Relaxed structures: Sr2Lu2CP2

One point defect at a time was put into strained Sr2Lu2CP2: C vacancy; C-on-P antisite. The perfect cell has 28 atoms. Its lattice was held, and the atoms relaxed.

Sr2Lu2CP2 (P-6m2), under -0.75% of biaxial strain in the (0001) plane (on the ordered crystal's own axes), relaxed in PBEsol (VASP):
{"group": "P-6m2", "cell": {"a": 4.024, "c": 12.455}, "sites": [["C", "1c", "1/3", "2/3", 0], ["Lu", "1a", 0, 0, 0], ["Lu", "1d", "1/3", "2/3", 0.5], ["P", "2g", 0, 0, 0.372], ["Sr", "2h", "1/3", "2/3", 0.2265]]}

A neutral C vacancy in Sr2Lu2CP2 (P-6m2), under -0.75% of biaxial strain in the (0001) plane (on the ordered crystal's own axes), 28-atom cell, relaxed in PBEsol (VASP):
{"group": "P-6m2", "cell": {"a": 8.048, "c": 12.455}, "sites": [["C", "3j", 0.5005, 0.0011, 0], ["Lu", "1b", 0, 0, 0.5], ["Lu", "1c", "1/3", "2/3", 0], ["Lu", "3j", 0.3491, 0.1745, 0], ["Lu", "3k", 0.0038, 0.5019, 0.5], ["P", "2h", "1/3", "2/3", 0.37], ["P", "6n", 0.3357, 0.1679, 0.376], ["Sr", "2g", 0, 0, 0.2363], ["Sr", "6n", 0.5012, 0.0024, 0.2266]]}

A neutral C-on-P antisite in Sr2Lu2CP2 (P-6m2), under -0.75% of biaxial strain in the (0001) plane (on the ordered crystal's own axes), 28-atom cell, relaxed in PBEsol (VASP):
{"group": "P3m1", "cell": {"a": 8.048, "c": 12.455}, "sites": [["C", "1a", 0, 0, 0.5411], ["C", "1c", "2/3", "1/3", 0.0037], ["C", "3d", 0.1674, 0.3347, 0.9978], ["Lu", "1a", 0, 0, 0.9979], ["Lu", "1c", "2/3", "1/3", 0.5034], ["Lu", "3d", 0.0012, 0.5006, 0.0019], ["Lu", "3d", 0.168, 0.3361, 0.5046], ["P", "1a", 0, 0, 0.3891], ["P", "3d", 0.5001, 0.0002, 0.6351], ["P", "3d", 0.5006, 0.0012, 0.3736], ["Sr", "1c", "2/3", "1/3", 0.228], ["Sr", "1c", "2/3", "1/3", 0.7796], ["Sr", "3d", 0.1622, 0.3243, 0.7776], ["Sr", "3d", 0.1648, 0.3297, 0.2284]]}
